Relaxed structures from a DFT study of these cases:
- (benzene)(1,3-cyclohexadiene)ruthenium adsorbed on a full inhibitor layer of bis(dimethylamino)dimethylsilane (bound by SiMe2(NMe2)2 → SiC6H17N2* + ½ H2; 1.9 per nm²) on bare Ru(0001)
- the reaction Ru(C6H6)(chd) → C12H13Ru* + H* (by C-H scission; Ru(C6H6)(chd) = (benzene)(1,3-cyclohexadiene)ruthenium) at a full inhibitor layer of bis(dimethylamino)dimethylsilane (bound by SiMe2(NMe2)2 → SiC6H17N2* + ½ H2; 1.9 per nm²) on bare Ru(0001)
- the reaction Ru(C6H6)(chd) → Ru(chd)* + C6H6* (Ru(C6H6)(chd) = (benzene)(1,3-cyclohexadiene)ruthenium) at a full inhibitor layer of bis(dimethylamino)dimethylsilane (bound by SiMe2(NMe2)2 → SiC6H17N2* + ½ H2; 1.9 per nm²) on bare Ru(0001)
- the reaction [C6H17N2Si]* + Ru(C6H6)(chd) → [C6H17N2Si]Ru(C6H6)* + chd (Ru(C6H6)(chd) = (benzene)(1,3-cyclohexadiene)ruthenium) at a full inhibitor layer of bis(dimethylamino)dimethylsilane (bound by SiMe2(NMe2)2 → SiC6H17N2* + ½ H2; 1.9 per nm²) on bare Ru(0001)
- (benzene)(1,3-cyclohexadiene)ruthenium adsorbed on a full inhibitor layer of bis(dimethylamino)dimethylsilane (bound by SiMe2(NMe2)2 → SiC6H17N2* + ½ H2; 1.9 per nm²), less one molecule per cell, on bare Ru(0001)
- the reaction Ru(C6H6)(chd) → C12H13Ru* + H* (by C-H scission; Ru(C6H6)(chd) = (benzene)(1,3-cyclohexadiene)ruthenium) at a full inhibitor layer of bis(dimethylamino)dimethylsilane (bound by SiMe2(NMe2)2 → SiC6H17N2* + ½ H2; 1.9 per nm²), less one molecule per cell, on bare Ru(0001)

They can include metastable forms and reference structures, such as a clean host or a free molecule. Learned potentials proposed many of the starting structures, and made any amorphous part.

A slab (C30H65N6Ru101Si3), relaxed in r2SCAN+rVV10 with the first 50 atoms held:
205
Lattice="13.485 0 0 -6.7425 11.6784 0 0 0 30" pbc="T T F"
Ru 0 1.557 6
Ru 2.697 1.557 6
Ru 5.394 1.557 6
Ru 8.091 1.557 6
Ru 10.788 1.557 6
Ru -1.349 3.893 6
Ru 1.348 3.893 6
Ru 4.045 3.893 6
Ru 6.742 3.893 6
Ru 9.439 3.893 6
Ru -2.697 6.229 6
Ru 0 6.229 6
Ru 2.697 6.229 6
Ru 5.394 6.229 6
Ru 8.091 6.229 6
Ru -4.046 8.564 6
Ru -1.349 8.564 6
Ru 1.348 8.564 6
Ru 4.045 8.564 6
Ru 6.742 8.564 6
Ru -5.394 10.9 6
Ru -2.697 10.9 6
Ru 0 10.9 6
Ru 2.697 10.9 6
Ru 5.394 10.9 6
Ru 1.348 0.779 8.126
Ru 4.045 0.779 8.126
Ru 6.742 0.779 8.126
Ru 9.439 0.779 8.126
Ru 12.136 0.779 8.126
Ru 0 3.114 8.126
Ru 2.697 3.114 8.126
Ru 5.394 3.114 8.126
Ru 8.091 3.114 8.126
Ru 10.788 3.114 8.126
Ru -1.349 5.45 8.126
Ru 1.348 5.45 8.126
Ru 4.045 5.45 8.126
Ru 6.742 5.45 8.126
Ru 9.439 5.45 8.126
Ru -2.697 7.786 8.126
Ru 0 7.786 8.126
Ru 2.697 7.786 8.126
Ru 5.394 7.786 8.126
Ru 8.091 7.786 8.126
Ru -4.046 10.121 8.126
Ru -1.349 10.121 8.126
Ru 1.348 10.121 8.126
Ru 4.045 10.121 8.126
Ru 6.742 10.121 8.126
Ru 2.692 1.556 10.249
Ru 5.394 1.56 10.248
Ru 8.087 1.554 10.238
Ru 8.086 6.224 10.248
Ru -1.35 8.584 10.213
Ru -5.399 10.906 10.236
Ru 2.698 10.901 10.247
Ru 5.393 10.902 10.246
Ru -0.01 1.563 10.27
Ru 10.801 1.559 10.253
Ru -1.341 3.881 10.253
Ru 1.346 3.888 10.263
Ru 4.058 3.892 10.259
Ru 6.731 3.9 10.272
Ru 9.445 3.891 10.251
Ru -2.702 6.226 10.253
Ru 0.004 6.232 10.254
Ru 2.705 6.221 10.251
Ru 5.397 6.218 10.254
Ru -4.049 8.564 10.251
Ru 1.347 8.561 10.262
Ru 4.042 8.565 10.258
Ru 6.742 8.567 10.251
Ru -2.683 10.901 10.252
Ru -0.012 10.895 10.255
Ru 4.045 0.742 12.287
Ru 6.747 0.736 12.288
Ru 1.393 0.775 12.282
Ru 9.402 0.762 12.267
Ru 2.681 3.095 12.276
Ru 8.101 3.104 12.265
Ru 10.74 3.114 12.344
Ru -1.356 5.439 12.279
Ru 1.354 5.475 12.277
Ru 9.443 5.467 12.28
Ru -2.716 7.788 12.318
Ru -0.002 7.788 12.324
Ru 2.684 7.795 12.297
Ru 5.382 7.824 12.276
Ru 8.112 7.818 12.278
Ru -4.087 10.146 12.286
Ru 1.385 10.134 12.31
Ru 4.031 10.086 12.29
Ru 6.763 10.092 12.28
Ru 12.134 0.735 12.367
Ru 0.021 3.135 12.409
Ru 5.408 3.088 12.37
Ru 4.019 5.465 12.361
Ru 6.775 5.487 12.381
Ru -1.353 10.118 12.412
C -1.423 8.652 13.98
H -0.541 7.886 14.13
H -2.368 7.953 14.121
C 10.422 3.001 14.471
H -1.4 5.065 14.536
C 3.879 5.566 14.52
H 0.784 0.334 14.61
N 12.161 0.593 14.632
H 3.366 2.822 14.636
N 5.459 3.038 14.626
H 5.69 7.56 14.594
N -0.17 3.326 14.736
N 6.792 5.72 14.653
H 7.455 7.726 14.717
H 4.314 10.47 14.716
H 6.446 1.201 14.785
H 4.275 1.309 14.794
H 9.555 2.396 14.758
H 7.53 2.592 14.76
H 0.335 5.375 14.801
H 8.88 5.905 14.82
H 1.591 10.033 14.773
H 10.07 0.253 14.859
H 10.273 3.998 14.895
H 2.961 5.094 14.878
H 3.826 6.608 14.856
H -3.753 10.269 14.948
H 6.595 10.538 14.855
C 6.577 2.232 15.143
C 4.237 2.362 15.098
H 8.268 4.272 15.105
C -0.502 4.725 15.077
C 6.592 7.132 15.05
C 6.644 11.606 15.111
H 1.446 2.042 15.212
Si 11.926 2.285 15.175
Si 5.37 4.757 15.179
C 4.278 11.481 15.152
H 1.794 3.768 15.277
C 8.066 5.321 15.275
C 1.047 3.01 15.501
H 1.502 7.651 15.518
H 0.649 11.231 15.683
Si -1.327 9.159 15.797
C 1.187 10.286 15.777
H 2.862 0.065 15.906
C -3.528 10.706 15.931
H 6.505 7.228 16.142
H 0.02 0.02 16.199
H 6.594 2.218 16.242
H 4.146 2.406 16.195
H -0.691 4.839 16.156
N -2.099 10.66 16.199
H 4.325 11.386 16.247
N 0.325 9.248 16.3
H 8.056 5.522 16.356
H -1.852 6.781 16.45
H 2.05 10.422 16.441
C 1.068 8.006 16.469
H 4.162 8.839 16.545
H 0.858 3.028 16.584
H -3.241 7.841 16.611
H -4.122 10.173 16.695
C -2.159 7.78 16.766
H 0.427 7.221 16.871
C 11.87 2.212 17.065
C 5.49 4.666 17.058
H 1.888 8.169 17.175
H 10.891 1.834 17.369
H 6.317 4.053 17.424
H 4.579 0.602 17.529
H -0.856 1.579 17.532
H -1.521 3.213 17.497
H 4.566 4.271 17.488
H 5.616 5.667 17.474
C 4.646 8.633 17.495
C -1.792 11.249 17.493
H 5.884 10.385 17.573
H -0.715 11.27 17.661
H -1.972 7.872 17.84
H 7.575 8.457 18.003
H 3.399 6.913 18.061
C 5.664 9.453 18.086
H 9.295 0.215 18.166
C 4.221 7.565 18.336
H -2.258 10.707 18.334
H 1.026 9.951 18.579
C 6.86 8.811 18.761
C 2.675 11.289 19.056
Ru 3.902 9.418 19.331
H 7.39 9.57 19.343
C 1.814 10.185 19.287
H 6.877 6.714 19.369
C 4.893 7.518 19.601
H 11.186 0.665 19.713
C 6.401 7.66 19.664
C 3.744 11.549 19.942
H 4.469 6.838 20.338
C 1.968 9.413 20.467
H 6.7 7.84 20.699
H 1.311 8.573 20.654
C 3.937 10.752 21.1
C 3.036 9.684 21.35
H 4.759 10.948 21.774
H 3.197 9.04 22.206

A slab (C30H65N6Ru101Si3), relaxed in r2SCAN+rVV10 with the first 50 atoms held:
205
Lattice="13.485 0 0 -6.7425 11.6784 0 0 0 30" pbc="T T F"
Ru 0 1.557 6
Ru 2.697 1.557 6
Ru 5.394 1.557 6
Ru 8.091 1.557 6
Ru 10.788 1.557 6
Ru -1.349 3.893 6
Ru 1.348 3.893 6
Ru 4.045 3.893 6
Ru 6.742 3.893 6
Ru 9.439 3.893 6
Ru -2.697 6.229 6
Ru 0 6.229 6
Ru 2.697 6.229 6
Ru 5.394 6.229 6
Ru 8.091 6.229 6
Ru -4.046 8.564 6
Ru -1.349 8.564 6
Ru 1.348 8.564 6
Ru 4.045 8.564 6
Ru 6.742 8.564 6
Ru -5.394 10.9 6
Ru -2.697 10.9 6
Ru 0 10.9 6
Ru 2.697 10.9 6
Ru 5.394 10.9 6
Ru 1.348 0.779 8.126
Ru 4.045 0.779 8.126
Ru 6.742 0.779 8.126
Ru 9.439 0.779 8.126
Ru 12.136 0.779 8.126
Ru 0 3.114 8.126
Ru 2.697 3.114 8.126
Ru 5.394 3.114 8.126
Ru 8.091 3.114 8.126
Ru 10.788 3.114 8.126
Ru -1.349 5.45 8.126
Ru 1.348 5.45 8.126
Ru 4.045 5.45 8.126
Ru 6.742 5.45 8.126
Ru 9.439 5.45 8.126
Ru -2.697 7.786 8.126
Ru 0 7.786 8.126
Ru 2.697 7.786 8.126
Ru 5.394 7.786 8.126
Ru 8.091 7.786 8.126
Ru -4.046 10.121 8.126
Ru -1.349 10.121 8.126
Ru 1.348 10.121 8.126
Ru 4.045 10.121 8.126
Ru 6.742 10.121 8.126
Ru 2.692 1.556 10.248
Ru 5.394 1.559 10.247
Ru 8.087 1.554 10.238
Ru 8.086 6.224 10.249
Ru -1.35 8.584 10.213
Ru -5.399 10.906 10.236
Ru 2.698 10.901 10.247
Ru 5.393 10.903 10.246
Ru -0.01 1.563 10.27
Ru 10.801 1.558 10.254
Ru -1.341 3.881 10.253
Ru 1.346 3.888 10.262
Ru 4.057 3.893 10.26
Ru 6.73 3.9 10.271
Ru 9.444 3.891 10.252
Ru -2.702 6.226 10.253
Ru 0.003 6.232 10.254
Ru 2.705 6.221 10.251
Ru 5.398 6.218 10.254
Ru -4.049 8.563 10.251
Ru 1.347 8.56 10.262
Ru 4.042 8.565 10.258
Ru 6.742 8.567 10.251
Ru -2.683 10.901 10.252
Ru -0.013 10.895 10.255
Ru 4.044 0.745 12.288
Ru 6.747 0.734 12.287
Ru 1.393 0.775 12.282
Ru 9.402 0.762 12.267
Ru 2.681 3.093 12.276
Ru 8.101 3.106 12.265
Ru 10.739 3.114 12.346
Ru -1.357 5.44 12.279
Ru 1.353 5.475 12.277
Ru 9.444 5.467 12.281
Ru -2.715 7.789 12.318
Ru -0.001 7.788 12.323
Ru 2.684 7.795 12.297
Ru 5.383 7.824 12.277
Ru 8.113 7.818 12.278
Ru -4.088 10.146 12.286
Ru 1.385 10.134 12.308
Ru 4.03 10.086 12.29
Ru 6.763 10.093 12.28
Ru 12.134 0.735 12.368
Ru 0.021 3.136 12.409
Ru 5.406 3.087 12.369
Ru 4.018 5.464 12.361
Ru 6.776 5.486 12.382
Ru -1.352 10.118 12.412
C -1.422 8.655 13.983
H -0.538 7.892 14.134
H -2.363 7.954 14.122
C 10.424 3.008 14.475
H -1.39 5.067 14.541
C 3.872 5.553 14.519
H 0.776 0.317 14.613
N 12.154 0.593 14.634
N 5.474 3.036 14.623
H 5.659 7.553 14.571
H 7.554 2.636 14.714
H 3.386 2.777 14.668
N -0.165 3.323 14.732
N 6.785 5.728 14.654
H 7.421 7.742 14.712
H 4.302 10.474 14.727
H 10.059 0.26 14.845
H 6.504 1.221 14.768
H 4.329 1.283 14.811
H 9.557 2.404 14.766
H 0.347 5.371 14.801
H 8.87 5.938 14.832
H 1.574 10.049 14.798
H 10.276 4.006 14.897
H 2.959 5.069 14.873
H 3.807 6.593 14.863
H -3.753 10.275 14.938
H 6.574 10.531 14.867
C 6.563 7.139 15.039
C 4.273 2.336 15.116
C 6.618 2.255 15.119
H 8.276 4.303 15.143
C -0.491 4.723 15.078
C 6.632 11.599 15.116
H 1.442 2.029 15.204
Si 11.929 2.288 15.175
Si 5.368 4.754 15.177
C 4.265 11.489 15.152
H 1.806 3.751 15.253
C 8.06 5.352 15.292
C 1.055 3.001 15.49
H 1.487 7.656 15.521
H 0.633 11.236 15.722
Si -1.335 9.155 15.804
C 1.172 10.291 15.805
H 2.855 0.065 15.904
C -3.538 10.704 15.926
H 6.461 7.243 16.128
H 0.01 0.019 16.204
H 6.661 2.246 16.218
H 4.202 2.377 16.213
H -0.676 4.835 16.158
N -2.113 10.653 16.209
H 4.301 11.407 16.248
N 0.313 9.246 16.321
H 8.038 5.571 16.369
H -1.862 6.773 16.439
C 1.058 8.004 16.477
H 2.037 10.423 16.469
H 0.875 3.028 16.574
H -3.254 7.83 16.59
H 4.124 8.814 16.555
H -4.141 10.168 16.679
C -2.173 7.769 16.758
H 0.418 7.216 16.876
C 11.881 2.219 17.066
C 5.487 4.662 17.056
H 1.881 8.163 17.18
H 10.903 1.843 17.377
H 6.307 4.039 17.423
H 4.559 0.588 17.547
H -0.843 1.587 17.532
H -1.506 3.221 17.493
H 4.558 4.278 17.485
H 5.625 5.662 17.472
C 4.624 8.607 17.497
H 5.866 10.356 17.548
C -1.818 11.233 17.51
H -0.743 11.246 17.691
H -2 7.856 17.835
H 7.559 8.421 17.957
H 3.38 6.894 18.093
C 5.655 9.425 18.067
H 9.312 0.194 18.182
C 4.21 7.543 18.349
H -2.298 10.689 18.341
H 1.033 9.943 18.618
C 6.86 8.784 18.726
C 2.695 11.272 19.075
Ru 3.913 9.398 19.338
H 7.404 9.545 19.292
C 1.829 10.175 19.318
H 6.885 6.692 19.351
C 4.903 7.5 19.603
C 6.412 7.641 19.644
H 11.225 0.634 19.705
C 3.778 11.526 19.946
H 4.487 6.828 20.352
C 1.994 9.402 20.495
H 6.725 7.83 20.674
H 1.339 8.562 20.688
C 3.982 10.728 21.102
C 3.078 9.664 21.363
H 4.818 10.915 21.761
H 3.249 9.016 22.213

A slab (C18H51N6Ru100Si3), relaxed in r2SCAN+rVV10 with the first 50 atoms held:
178
Lattice="13.485 0 0 -6.7425 11.6784 0 0 0 25" pbc="T T F"
Ru 0 1.557 6
Ru 2.697 1.557 6
Ru 5.394 1.557 6
Ru 8.091 1.557 6
Ru 10.788 1.557 6
Ru -1.349 3.893 6
Ru 1.348 3.893 6
Ru 4.045 3.893 6
Ru 6.742 3.893 6
Ru 9.439 3.893 6
Ru -2.697 6.229 6
Ru 0 6.229 6
Ru 2.697 6.229 6
Ru 5.394 6.229 6
Ru 8.091 6.229 6
Ru -4.046 8.564 6
Ru -1.349 8.564 6
Ru 1.348 8.564 6
Ru 4.045 8.564 6
Ru 6.742 8.564 6
Ru -5.394 10.9 6
Ru -2.697 10.9 6
Ru 0 10.9 6
Ru 2.697 10.9 6
Ru 5.394 10.9 6
Ru 1.348 0.779 8.126
Ru 4.045 0.779 8.126
Ru 6.742 0.779 8.126
Ru 9.439 0.779 8.126
Ru 12.136 0.779 8.126
Ru 0 3.114 8.126
Ru 2.697 3.114 8.126
Ru 5.394 3.114 8.126
Ru 8.091 3.114 8.126
Ru 10.788 3.114 8.126
Ru -1.349 5.45 8.126
Ru 1.348 5.45 8.126
Ru 4.045 5.45 8.126
Ru 6.742 5.45 8.126
Ru 9.439 5.45 8.126
Ru -2.697 7.786 8.126
Ru 0 7.786 8.126
Ru 2.697 7.786 8.126
Ru 5.394 7.786 8.126
Ru 8.091 7.786 8.126
Ru -4.046 10.121 8.126
Ru -1.349 10.121 8.126
Ru 1.348 10.121 8.126
Ru 4.045 10.121 8.126
Ru 6.742 10.121 8.126
Ru 8.092 1.566 10.24
Ru 10.793 1.572 10.245
Ru -1.362 3.885 10.224
Ru 1.348 3.888 10.242
Ru 4.065 3.892 10.25
Ru 5.403 6.23 10.239
Ru -1.355 8.566 10.233
Ru 1.349 8.566 10.244
Ru 6.741 8.57 10.247
Ru 0.009 10.886 10.246
Ru 0 1.552 10.258
Ru 2.698 1.556 10.25
Ru 5.391 1.553 10.251
Ru 6.739 3.9 10.274
Ru 9.441 3.889 10.251
Ru -2.704 6.229 10.262
Ru -0.014 6.232 10.262
Ru 2.706 6.229 10.252
Ru 8.084 6.224 10.26
Ru -4.049 8.56 10.255
Ru 4.05 8.579 10.269
Ru -5.398 10.9 10.263
Ru -2.704 10.9 10.264
Ru 2.705 10.889 10.251
Ru 5.383 10.894 10.264
Ru 4.032 0.746 12.292
Ru 1.355 0.757 12.302
Ru 6.737 0.752 12.256
Ru 9.438 0.825 12.282
Ru 12.177 0.771 12.282
Ru -0.007 3.114 12.305
Ru 2.715 3.113 12.297
Ru 8.141 3.119 12.285
Ru 4.006 5.421 12.296
Ru -1.369 5.461 12.332
Ru 1.347 5.491 12.266
Ru 9.416 5.471 12.299
Ru -2.704 7.795 12.302
Ru -0.016 7.764 12.282
Ru 2.675 7.774 12.293
Ru 5.401 7.805 12.286
Ru 8.122 7.8 12.29
Ru -4.069 10.109 12.312
Ru -1.374 10.128 12.294
Ru 1.295 10.111 12.324
Ru 6.76 10.138 12.308
Ru 5.429 3.036 12.373
Ru 10.823 3.133 12.417
Ru 6.728 5.471 12.386
Ru 4.017 10.153 12.413
C -1.366 3.841 14.041
H -0.215 3.61 14.082
C 3.44 4.756 14.244
H -1.387 4.998 14.179
H 9.322 0.614 14.343
H 2.95 3.747 14.324
H 5.005 7.206 14.421
H 3.042 7.501 14.393
C 0.789 10.169 14.417
H 11.107 0.867 14.592
H 7.646 2.973 14.593
N 5.535 2.821 14.666
N 6.41 5.633 14.651
H 6.702 7.718 14.688
H -0.017 9.464 14.683
N 3.734 10.52 14.676
H 0.426 11.162 14.695
H 4.831 0.839 14.814
H 2.759 5.424 14.777
C 10.236 0.274 14.886
H 7.024 1.367 14.92
H 3.563 2.051 15.001
H 0.923 2.295 14.97
H 8.24 4.629 15.045
C 5.935 6.99 14.973
H 5.817 10.704 14.976
C 6.869 2.427 15.133
Si 5.061 4.49 15.078
C 4.599 1.824 15.242
H 8.303 6.367 15.176
H 0.334 5.501 15.3
C 2.58 7.852 15.334
C 7.686 5.49 15.389
H 1.612 7.358 15.416
H 5.136 9.125 15.405
Si 2.272 9.675 15.369
C 4.96 10.195 15.432
H 9.555 2.772 15.548
H 10.038 0.488 15.947
Si -1.605 3.451 15.877
H 1.023 0.859 15.972
C 0.7 1.908 15.967
H 5.727 7.107 16.047
H 3.22 7.481 16.137
H 6.991 2.588 16.215
H 4.718 1.77 16.333
N -0.722 1.991 16.268
C 0.059 5.679 16.343
C 10.099 3.219 16.381
H -0.203 6.744 16.431
H 7.517 5.426 16.472
H 4.869 10.522 16.474
H 9.668 4.201 16.577
H 1.319 2.453 16.703
N -1.053 4.85 16.743
H 0.57 11.504 16.74
C 4.881 4.574 16.952
H 0.956 5.506 16.961
N 2.117 10.118 17.043
H 4.047 3.934 17.25
H 9.942 2.604 17.267
H 4.632 5.585 17.283
H 5.764 4.254 17.511
C 1.243 11.165 17.526
H 12.902 0.351 17.566
C 12.513 1.376 17.562
H 11.447 1.327 17.784
H 3.592 8.796 17.757
H 8.549 0.359 17.896
C -1.423 5.093 18.121
C 2.928 9.582 18.116
H -1.713 6.145 18.265
H -0.477 1.91 18.39
H -2.268 4.469 18.417
H 0.626 10.802 18.359
H 3.557 10.358 18.579
H -0.594 4.887 18.816
H 2.298 9.156 18.91

A slab (C30H65N6Ru101Si3), relaxed in r2SCAN+rVV10 with the first 50 atoms held:
205
Lattice="13.485 0 0 -6.7425 11.6784 0 0 0 30" pbc="T T F"
Ru 0 1.557 6
Ru 2.697 1.557 6
Ru 5.394 1.557 6
Ru 8.091 1.557 6
Ru 10.788 1.557 6
Ru -1.349 3.893 6
Ru 1.348 3.893 6
Ru 4.045 3.893 6
Ru 6.742 3.893 6
Ru 9.439 3.893 6
Ru -2.697 6.229 6
Ru 0 6.229 6
Ru 2.697 6.229 6
Ru 5.394 6.229 6
Ru 8.091 6.229 6
Ru -4.046 8.564 6
Ru -1.349 8.564 6
Ru 1.348 8.564 6
Ru 4.045 8.564 6
Ru 6.742 8.564 6
Ru -5.394 10.9 6
Ru -2.697 10.9 6
Ru 0 10.9 6
Ru 2.697 10.9 6
Ru 5.394 10.9 6
Ru 1.348 0.779 8.126
Ru 4.045 0.779 8.126
Ru 6.742 0.779 8.126
Ru 9.439 0.779 8.126
Ru 12.136 0.779 8.126
Ru 0 3.114 8.126
Ru 2.697 3.114 8.126
Ru 5.394 3.114 8.126
Ru 8.091 3.114 8.126
Ru 10.788 3.114 8.126
Ru -1.349 5.45 8.126
Ru 1.348 5.45 8.126
Ru 4.045 5.45 8.126
Ru 6.742 5.45 8.126
Ru 9.439 5.45 8.126
Ru -2.697 7.786 8.126
Ru 0 7.786 8.126
Ru 2.697 7.786 8.126
Ru 5.394 7.786 8.126
Ru 8.091 7.786 8.126
Ru -4.046 10.121 8.126
Ru -1.349 10.121 8.126
Ru 1.348 10.121 8.126
Ru 4.045 10.121 8.126
Ru 6.742 10.121 8.126
Ru -0.006 1.558 10.243
Ru 2.694 1.564 10.245
Ru 5.388 1.551 10.24
Ru 8.095 1.564 10.236
Ru 10.791 1.569 10.239
Ru 1.349 3.893 10.248
Ru 4.063 3.892 10.241
Ru 2.701 6.224 10.244
Ru 5.406 6.23 10.235
Ru 1.351 8.569 10.239
Ru 6.736 8.555 10.239
Ru 0.007 10.894 10.247
Ru 2.706 10.899 10.232
Ru -1.352 3.889 10.261
Ru 6.737 3.9 10.271
Ru 9.456 3.884 10.254
Ru -2.7 6.23 10.264
Ru -0.009 6.233 10.264
Ru 8.079 6.223 10.266
Ru -4.063 8.554 10.261
Ru -1.358 8.56 10.25
Ru 4.046 8.575 10.253
Ru -5.39 10.9 10.259
Ru -2.709 10.9 10.269
Ru 5.379 10.896 10.263
Ru 1.332 0.791 12.286
Ru 4.034 0.765 12.279
Ru 6.746 0.758 12.251
Ru 9.42 0.794 12.276
Ru 12.166 0.788 12.273
Ru 0.006 3.103 12.289
Ru 2.708 3.138 12.311
Ru 8.112 3.112 12.268
Ru 4.011 5.426 12.311
Ru 9.426 5.43 12.284
Ru -1.335 5.453 12.295
Ru 1.328 5.47 12.273
Ru -2.695 7.79 12.337
Ru 0.039 7.804 12.32
Ru 2.727 7.753 12.271
Ru 5.348 7.782 12.298
Ru 1.314 10.095 12.304
Ru -1.344 10.16 12.281
Ru 6.697 10.196 12.3
Ru 5.438 3.014 12.363
Ru 10.828 3.133 12.414
Ru 6.717 5.459 12.393
Ru 8.131 7.776 12.432
Ru -4.062 10.147 12.355
Ru 3.986 10.132 12.404
H 6.705 8.587 13.251
C -4.348 8.509 14.099
C 3.442 4.609 14.212
C 0.622 9.39 14.196
H 2.945 3.589 14.265
H 0.304 8.304 14.311
H 9.086 0.441 14.355
H -5.703 10.221 14.497
H 10.862 0.74 14.604
N 5.516 2.672 14.65
C 10.714 3.418 14.578
H -1.229 5.643 14.649
H 5.099 7.1 14.63
H 2.977 7.209 14.641
C -4.692 9.835 14.629
H -0.222 9.969 14.594
H 4.753 0.713 14.654
H 7.642 2.742 14.658
H 10.381 4.462 14.72
N 6.41 5.453 14.704
H -3.008 6.847 14.67
C -3.174 7.918 14.741
N 3.538 10.386 14.682
H 6.934 1.142 14.773
H 0.59 2.794 14.808
H 9.815 2.819 14.792
H 8.266 4.435 14.753
H 2.74 5.24 14.763
C 10.003 0.135 14.909
H 3.519 1.949 14.943
H 0.487 5.316 14.917
H 0.902 1.071 14.956
C 6.823 2.183 15.104
Si 5.046 4.332 15.085
H 6.779 7.493 15.083
H 5.555 10.763 15.124
C 4.549 1.673 15.153
C 5.971 6.773 15.208
H 5.09 9.064 15.25
C 7.71 5.152 15.348
Si 2.113 9.413 15.312
C -0.462 5.561 15.433
H 8.296 6.073 15.384
C 4.765 10.079 15.449
C 0.621 1.97 15.534
C -3.842 10.553 15.523
C 2.703 7.682 15.594
C -2.309 8.668 15.602
H -0.337 6.563 15.868
C -2.597 10.006 15.932
H -4.15 11.529 15.88
H 9.8 0.344 15.97
H 1.882 7.106 16.027
H -1.436 8.195 16.031
Si -1.751 3.161 16.117
H 4.673 1.527 16.237
N -0.648 1.811 16.2
H 1.438 2.185 16.248
H 6.904 2.216 16.201
H 0.138 11.275 16.188
H 5.701 6.734 16.272
H 3.565 7.605 16.255
N -0.838 4.61 16.433
H 7.597 4.768 16.37
H 4.605 10.219 16.527
Ru -4.26 8.725 16.583
H -1.95 10.554 16.604
N 1.676 10.031 16.875
C 4.806 4.389 16.953
H 6.598 11.603 16.972
C 0.72 11.09 17.09
H 1.121 4.403 17.233
C 12.929 0.886 17.307
H 4.144 3.572 17.251
H 4.306 5.313 17.253
H 7.945 0.359 17.38
H 9.98 1.992 17.488
C 10.535 2.932 17.549
H 9.805 3.745 17.517
H 5.724 4.303 17.54
C 0.086 4.614 17.55
H 7.485 6.62 17.514
H 11.949 0.693 17.744
H -3.516 6.302 17.813
H 6.634 9.026 17.772
C 8.125 7.411 17.882
H 3.111 8.921 17.946
H 0.022 10.826 17.897
H 0.089 5.592 18.049
C 7.65 8.743 18.034
H 0.11 1.254 18.109
C -3.958 7.249 18.123
C 2.427 9.757 18.085
H -0.195 3.862 18.289
C -4.819 9.669 18.43
H 3.015 10.629 18.412
H -5.078 10.725 18.374
H 11.021 2.966 18.528
H 1.747 9.499 18.908
H -2.229 7.9 19.189
C -3.312 7.884 19.337
C -3.851 9.308 19.539
H -3.032 10.032 19.541
H -3.491 7.266 20.227
H -4.35 9.408 20.512
